Relaxed surfaces of MgSeO3 (Pnma)

Miller indices refer to the conventional cell with roughly a = 5.9 Å, b = 7.6 Å, c = 5.0 Å. A slab's termination, or an adsorbate's site, needn't be the most stable one. Unless it was free, the lattice is the bulk crystal's, which may come from another functional.

A (001) slab (12 Mg, 36 O and 12 Se atoms), relaxed in r2SCAN+rVV10:
60
Lattice="5.902 0 0 0 7.6206 0 0 0 28.5697" pbc="T T F"
O 1.264 0.593 7.298
O 1.264 3.217 7.298
O 3.298 5.715 7.32
Se 0.299 1.905 7.736
Se 4.973 5.715 7.718
Mg 2.846 0.024 8.236
Mg 2.846 3.787 8.236
O 4.836 4.354 8.743
O 4.836 7.077 8.743
O 3.376 1.905 8.966
O 0.371 1.905 9.501
O 1.841 4.429 9.881
O 1.841 7.002 9.881
Mg 5.893 0.013 10.462
Mg 5.893 3.797 10.462
Se 2.809 5.715 10.498
Se 3.073 1.905 10.66
O 4.019 0.586 11.241
O 4.019 3.224 11.241
O 5.468 5.715 11.418
O 2.533 5.715 12.18
O 1.068 0.595 12.33
O 1.068 3.215 12.33
Se 0.115 1.905 12.928
Mg 2.936 0.005 13.068
Mg 2.936 3.805 13.068
Se 5.763 5.715 13.104
O 4.815 4.405 13.726
O 4.815 7.026 13.726
O 3.347 1.905 13.942
O 0.396 1.905 14.628
O 1.864 4.405 14.844
O 1.864 7.026 14.844
Mg 5.887 0.005 15.501
Mg 5.887 3.805 15.501
Se 2.812 5.715 15.465
Se 3.066 1.905 15.642
O 4.019 0.595 16.24
O 4.019 3.215 16.24
O 5.484 5.715 16.389
O 2.517 5.715 17.152
O 1.068 0.586 17.329
O 1.068 3.224 17.329
Se 0.122 1.905 17.91
Mg 2.942 0.013 18.108
Mg 2.942 3.797 18.108
Se 5.76 5.715 18.071
O 4.792 4.429 18.689
O 4.792 7.002 18.689
O 3.322 1.905 19.068
O 0.425 1.905 19.604
O 1.885 4.354 19.826
O 1.885 7.077 19.826
Mg 5.797 0.024 20.334
Mg 5.797 3.787 20.334
Se 3.25 1.905 20.834
Se 2.022 5.715 20.851
O 4.215 0.593 21.272
O 4.215 3.217 21.272
O 0.347 5.715 21.25
